Relaxed structures from a DFT study of a free-standing 1.52 nm diameter [100] nanowire of Ta (Im-3m); 33 atoms per repeat

They can include metastable forms, forms that only their symmetry keeps from distorting, and reference structures, such as a clean host or a free molecule. Many lattices were held, and may come from another functional.

A wire (33 Ta atoms), relaxed in PBEsol:
33
Lattice="3.3087 0 0 0 27 0 0 -13.5 23.3827" pbc="T F F"
Ta 1.654 8.07 6.135
Ta 1.654 3.499 6.212
Ta 0 5.803 6.159
Ta 0 1.391 6.332
Ta 0 10.223 6.3
Ta 1.654 1.271 8.441
Ta 1.654 5.791 8.389
Ta 0 8.074 8.406
Ta 0 3.518 8.459
Ta 1.654 10.35 8.451
Ta 0 12.498 8.575
Ta 0 1.218 10.745
Ta 1.654 3.448 10.732
Ta 0 5.768 10.71
Ta 1.654 8.06 10.731
Ta 0 10.373 10.721
Ta 1.654 12.652 10.719
Ta 1.654 1.194 13.011
Ta 0 3.465 13.016
Ta 1.654 5.79 13.002
Ta 0 8.054 12.995
Ta 1.654 10.369 13.004
Ta 0 12.655 13.001
Ta 1.654 12.495 15.14
Ta 0 1.359 15.165
Ta 1.654 3.51 15.291
Ta 0 5.78 15.314
Ta 1.654 8.062 15.31
Ta 0 10.339 15.281
Ta 0 3.633 17.439
Ta 1.654 10.198 17.436
Ta 1.654 5.778 17.594
Ta 0 8.059 17.596

A wire (33 Ta atoms), relaxed in r2SCAN:
33
Lattice="3.3087 0 0 0 27 0 0 -13.5 23.3827" pbc="T F F"
Ta 0 5.801 6.087
Ta 1.654 8.08 6.062
Ta 1.654 3.48 6.164
Ta 0 10.247 6.235
Ta 0 1.359 6.301
Ta 1.654 5.793 8.348
Ta 1.654 1.223 8.421
Ta 0 3.495 8.436
Ta 0 8.098 8.365
Ta 1.654 10.392 8.405
Ta 0 12.562 8.544
Ta 0 1.145 10.742
Ta 1.654 3.407 10.734
Ta 0 5.748 10.689
Ta 1.654 8.086 10.709
Ta 0 10.423 10.699
Ta 1.654 12.724 10.704
Ta 1.654 1.12 13.021
Ta 0 3.424 13.04
Ta 1.654 5.768 13.027
Ta 0 8.072 13.013
Ta 1.654 10.408 13.016
Ta 0 12.717 13.012
Ta 0 1.293 15.189
Ta 1.654 12.554 15.163
Ta 1.654 3.464 15.333
Ta 1.654 8.074 15.349
Ta 0 10.377 15.318
Ta 0 5.758 15.364
Ta 0 3.603 17.503
Ta 1.654 10.221 17.495
Ta 1.654 5.763 17.665
Ta 0 8.071 17.659
